Relaxed structures from a DFT study of gaseous GaMe2Ph; name: dimethyl(phenyl)gallium

They can include metastable forms and fragments. An ion may have rearranged or come apart. Learned potentials proposed many of the starting structures.

The neutral form of GaMe2Ph (8 C, 1 Ga and 11 H atoms, singlet), relaxed in ωB97X-D3(BJ):
20
pbc="F F F"
Ga -1.052 0.875 0.761
C -0.778 1.185 2.686
H 0.206 1.647 2.867
H -0.783 0.227 3.232
H -1.549 1.834 3.127
C -2.567 1.602 -0.265
H -3.284 2.15 0.364
H -3.109 0.794 -0.783
H -2.202 2.29 -1.046
C 0.135 -0.483 -1.567
C 1.071 -1.262 -2.251
C 2.161 -1.802 -1.564
C 2.313 -1.556 -0.197
C 1.372 -0.774 0.476
C 0.265 -0.222 -0.192
H -0.716 -0.07 -2.12
H 0.951 -1.452 -3.322
H 2.895 -2.414 -2.096
H 3.166 -1.977 0.342
H 1.506 -0.59 1.548

The cation of GaMe2Ph (8 C, 1 Ga and 11 H atoms, charge +1, doublet), relaxed in ωB97X-D3(BJ):
20
pbc="F F F"
Ga 0.844 1.203 0.828
C 0.222 2.998 0.433
H 0.12 3.171 -0.647
H 0.921 3.735 0.856
H -0.763 3.141 0.908
C 1.9 0.125 2.031
H 1.302 -0.72 2.404
H 2.263 0.717 2.883
H 2.77 -0.288 1.495
C -1.41 0.151 -0.785
C -2.154 -1.023 -0.92
C -1.496 -2.243 -1.128
C -0.096 -2.321 -1.196
C 0.673 -1.165 -1.059
C -0.023 0 -0.72
H -1.9 1.123 -0.675
H -3.246 -0.979 -0.895
H -2.088 -3.149 -1.282
H 0.397 -3.278 -1.383
H 1.762 -1.199 -1.148

The anion of GaMe2Ph (8 C, 1 Ga and 11 H atoms, charge -1, doublet), relaxed in ωB97X-D3(BJ):
20
pbc="F F F"
Ga -0.307 -0.895 -1.499
C 1.218 -0.3 -2.699
H 2.189 -0.72 -2.384
H 1.306 0.804 -2.678
H 1.048 -0.606 -3.746
C -2.098 -0.156 -2.103
H -2.323 -0.449 -3.143
H -2.085 0.951 -2.058
H -2.932 -0.507 -1.471
C 1.37 -0.156 0.903
C 1.633 0.238 2.219
C 0.576 0.503 3.097
C -0.737 0.37 2.633
C -0.98 -0.026 1.313
C 0.06 -0.304 0.403
H 2.218 -0.357 0.236
H 2.668 0.342 2.564
H 0.774 0.811 4.13
H -1.578 0.578 3.306
H -2.019 -0.121 0.976
